Relaxed structures: Fm-3m VH2(111) on P63/mmc Li3As(0001)

9 cells of VH2(111) on 4 of Li3As(0001), with [1-10] along [11-20]; the film is strained by −2.0% and −2.0% in the plane and +1.0% along its normal. The learned potential PET-MAD placed the film on the substrate, for up to three pairs of terminations. DFT then relaxed up to 6 Å on each side of the interface, with the rest of the substrate held and the rest of the film rigid, and the same atoms of each slab alone.

The interface (24 As, 72 H, 72 Li and 36 V atoms), relaxed in r2SCAN+rVV10:
204
Lattice="8.6899 0 0 -4.345 7.5257 0 0 0 46.08" pbc="T T F"
Li 2.174 1.254 7.022
Li 6.519 1.254 7.022
Li 0.002 5.017 7.022
Li 4.346 5.017 7.022
As 0 2.508 8.168
As 4.345 2.508 8.168
As -2.172 6.271 8.168
As 2.173 6.271 8.168
Li 2.172 3.762 8.285
Li 6.517 3.762 8.285
Li -0.001 7.524 8.285
Li 4.344 7.524 8.285
Li 2.169 1.252 9.513
Li 6.514 1.252 9.513
Li -0.003 5.015 9.513
Li 4.342 5.015 9.513
Li -0.004 2.509 10.774
Li 4.341 2.509 10.774
Li -2.176 6.272 10.774
Li 2.169 6.272 10.774
Li 0 0 12.053
Li 4.345 0 12.053
As 2.173 1.254 12.053
As 6.517 1.254 12.053
Li -2.173 3.763 12.053
Li 2.173 3.763 12.053
As 0 5.017 12.053
As 4.345 5.017 12.053
Li 0 2.509 13.338
Li 4.345 2.509 13.338
Li -2.172 6.271 13.338
Li 2.172 6.271 13.338
Li 2.173 1.254 14.643
Li 6.517 1.254 14.643
Li 0 5.017 14.643
Li 4.345 5.017 14.643
Li 0 0 15.927
Li 4.345 0 15.927
As 0 2.509 15.927
As 4.345 2.509 15.927
Li -2.173 3.763 15.927
Li 2.173 3.763 15.927
As -2.172 6.271 15.927
As 2.172 6.271 15.927
Li 2.173 1.254 17.212
Li 6.517 1.254 17.212
Li 0 5.017 17.212
Li 4.345 5.017 17.212
Li 0 2.509 18.517
Li 4.345 2.509 18.517
Li -2.172 6.271 18.517
Li 2.172 6.271 18.517
Li 0 0 19.801
Li 4.345 0 19.801
As 2.173 1.254 19.801
As 6.517 1.254 19.801
Li -2.173 3.763 19.801
Li 2.173 3.763 19.801
As 0 5.017 19.801
As 4.345 5.017 19.801
Li 0 2.509 21.086
Li 4.345 2.509 21.086
Li -2.172 6.271 21.086
Li 2.172 6.271 21.086
Li 2.173 1.254 22.391
Li 6.517 1.254 22.391
Li 0 5.017 22.391
Li 4.345 5.017 22.391
Li 0 0 23.675
Li 4.345 0 23.675
As 0 2.509 23.675
As 4.345 2.509 23.675
Li -2.173 3.763 23.675
Li 2.173 3.763 23.675
As -2.172 6.271 23.675
As 2.172 6.271 23.675
Li 2.151 1.255 24.92
Li 6.532 1.261 24.948
Li -0.008 4.995 24.922
Li 4.341 5.015 24.933
Li 0.097 2.558 26.181
Li 4.258 2.392 26.265
Li 2.028 6.256 26.266
Li -2.022 6.357 26.262
Li 6.516 3.752 27.27
Li 4.339 7.522 27.277
As 2.131 1.252 27.548
As 6.513 1.25 27.539
As 4.327 5.005 27.472
As -0.022 4.983 27.552
Li 2.147 3.744 27.727
Li -0.019 7.514 28.126
Li -0.089 2.457 28.552
Li 4.506 2.743 28.736
Li -2.409 6.13 28.731
Li 2.455 6.286 28.737
H 4.399 0.011 30.343
H 0.032 2.516 30.297
H 3.067 2.546 30.3
H 5.734 2.539 30.331
H -1.481 5.116 30.306
H 1.58 5.128 30.293
H -2.815 7.428 30.316
H 2.903 7.433 30.336
H 4.407 5.036 30.431
V 7.222 1.643 31.021
V 1.557 1.653 30.974
V 0.051 4.27 30.97
V 4.395 1.67 31.239
V 2.957 4.203 31.177
V 5.845 4.195 31.197
V -1.386 6.702 31.228
V 4.396 6.699 31.199
V 1.492 6.696 31.251
H 0.055 0.888 31.639
H -1.358 3.34 31.638
H 1.469 3.343 31.622
H 2.934 0.85 31.745
H 0.049 5.851 31.749
H 5.843 0.842 31.764
H 4.395 3.356 31.791
H -2.843 5.867 31.794
H 2.949 5.864 31.795
H 1.497 1.687 32.803
H 7.288 1.689 32.83
H 0.047 4.193 32.805
H 2.951 4.202 32.931
H 5.821 4.206 32.947
H 4.388 6.695 32.945
H 4.389 1.694 32.983
H -1.409 6.704 32.975
H 1.496 6.704 32.99
V 0.052 0.858 33.484
V -1.404 3.364 33.487
V 1.494 3.352 33.474
V 2.93 0.86 33.581
V 5.853 0.862 33.588
V 4.385 3.364 33.603
V 0.044 5.849 33.575
V -2.857 5.87 33.601
V 2.944 5.865 33.599
H 0.047 2.526 34.148
H 1.476 0.03 34.196
H 4.39 0.013 34.209
H 7.312 0.029 34.196
H 2.919 2.534 34.196
H 5.857 2.54 34.199
H -1.405 5.012 34.196
H 1.492 5.002 34.192
H 4.389 5.033 34.215
H 0.036 0.856 35.386
H 2.933 0.856 35.386
H 5.83 0.856 35.386
H -1.412 3.364 35.386
H 1.485 3.364 35.386
H 4.381 3.364 35.386
H -2.86 5.873 35.386
H 0.036 5.873 35.386
H 2.933 5.873 35.386
V 1.484 0.021 36.01
V 4.381 0.021 36.01
V 7.278 0.021 36.01
V 0.036 2.53 36.01
V 2.933 2.53 36.01
V 5.83 2.53 36.01
V -1.412 5.038 36.01
V 1.484 5.038 36.01
V 4.381 5.038 36.01
H 1.486 1.692 36.647
H 4.383 1.692 36.647
H 7.279 1.692 36.647
H 0.037 4.2 36.647
H 2.934 4.2 36.647
H 5.831 4.2 36.647
H -1.411 6.709 36.647
H 1.486 6.709 36.647
H 4.383 6.709 36.647
H 1.488 0.012 37.824
H 4.385 0.012 37.824
H 7.281 0.012 37.824
H 0.04 2.521 37.824
H 2.936 2.521 37.824
H 5.833 2.521 37.824
H -1.409 5.029 37.824
H 1.488 5.029 37.824
H 4.385 5.029 37.824
V 1.491 1.685 38.392
V 4.388 1.685 38.392
V 7.284 1.685 38.392
V 0.042 4.193 38.392
V 2.939 4.193 38.392
V 5.836 4.193 38.392
V -1.406 6.702 38.392
V 1.491 6.702 38.392
V 4.388 6.702 38.392
H 0.042 0.847 39.198
H 2.939 0.847 39.198
H 5.836 0.847 39.198
H -1.406 3.356 39.198
H 1.491 3.356 39.198
H 4.387 3.356 39.198
H -2.854 5.864 39.198
H 0.042 5.864 39.198
H 2.939 5.864 39.198

The strained slab of Fm-3m VH2(111) alone (72 H and 36 V atoms), relaxed in r2SCAN+rVV10:
108
Lattice="8.6899 0 0 -4.345 7.5257 0 0 0 22.4" pbc="T T F"
H 1.5 0.005 6.703
H 4.397 0.005 6.703
H 7.293 0.005 6.703
H 0.052 2.513 6.703
H 2.948 2.513 6.703
H 5.845 2.513 6.703
H -1.397 5.022 6.703
H 1.5 5.022 6.703
H 4.397 5.022 6.703
V 1.502 1.676 7.558
V 4.399 1.676 7.558
V 7.295 1.676 7.558
V 0.054 4.185 7.558
V 2.95 4.185 7.558
V 5.847 4.185 7.558
V -1.395 6.693 7.558
V 1.502 6.693 7.558
V 4.399 6.693 7.558
H 0.055 0.839 8.135
H 2.951 0.839 8.135
H 5.848 0.839 8.135
H -1.394 3.348 8.135
H 1.503 3.348 8.135
H 4.4 3.348 8.135
H -2.842 5.857 8.135
H 0.055 5.856 8.135
H 2.951 5.856 8.135
H 1.498 1.679 9.319
H 4.394 1.679 9.319
H 7.291 1.679 9.319
H 0.049 4.188 9.319
H 2.946 4.188 9.319
H 5.843 4.188 9.319
H -1.399 6.696 9.319
H 1.498 6.696 9.319
H 4.394 6.696 9.319
V 0.05 0.843 9.967
V 2.947 0.843 9.967
V 5.844 0.843 9.966
V -1.398 3.351 9.966
V 1.499 3.351 9.966
V 4.395 3.351 9.966
V -2.846 5.86 9.966
V 0.05 5.86 9.967
V 2.947 5.86 9.966
H 1.499 0.007 10.602
H 4.395 0.007 10.602
H 7.292 0.007 10.602
H 0.05 2.515 10.602
H 2.947 2.515 10.602
H 5.844 2.515 10.602
H -1.398 5.024 10.602
H 1.499 5.024 10.602
H 4.395 5.024 10.602
H 0.043 0.847 11.788
H 2.939 0.847 11.788
H 5.836 0.847 11.788
H -1.406 3.356 11.788
H 1.491 3.356 11.788
H 4.388 3.356 11.788
H -2.854 5.864 11.788
H 0.043 5.864 11.788
H 2.939 5.864 11.788
V 1.491 0.013 12.413
V 4.388 0.013 12.413
V 7.284 0.013 12.413
V 0.043 2.521 12.413
V 2.939 2.521 12.413
V 5.836 2.521 12.413
V -1.406 5.03 12.413
V 1.491 5.03 12.413
V 4.388 5.03 12.413
H 1.492 1.684 13.05
H 4.389 1.684 13.05
H 7.286 1.684 13.05
H 0.044 4.192 13.05
H 2.941 4.192 13.05
H 5.837 4.192 13.05
H -1.404 6.701 13.05
H 1.492 6.701 13.05
H 4.389 6.701 13.05
H 1.495 0.004 14.227
H 4.391 0.004 14.227
H 7.288 0.004 14.227
H 0.046 2.513 14.227
H 2.943 2.513 14.227
H 5.84 2.513 14.227
H -1.402 5.021 14.227
H 1.495 5.021 14.227
H 4.391 5.021 14.227
V 1.497 1.677 14.795
V 4.394 1.677 14.795
V 7.291 1.677 14.795
V 0.049 4.185 14.795
V 2.946 4.185 14.795
V 5.842 4.185 14.795
V -1.399 6.694 14.795
V 1.497 6.694 14.795
V 4.394 6.694 14.795
H 0.049 0.839 15.6
H 2.945 0.839 15.6
H 5.842 0.839 15.6
H -1.399 3.348 15.6
H 1.497 3.348 15.6
H 4.394 3.348 15.6
H -2.848 5.856 15.6
H 0.049 5.856 15.6
H 2.945 5.856 15.6
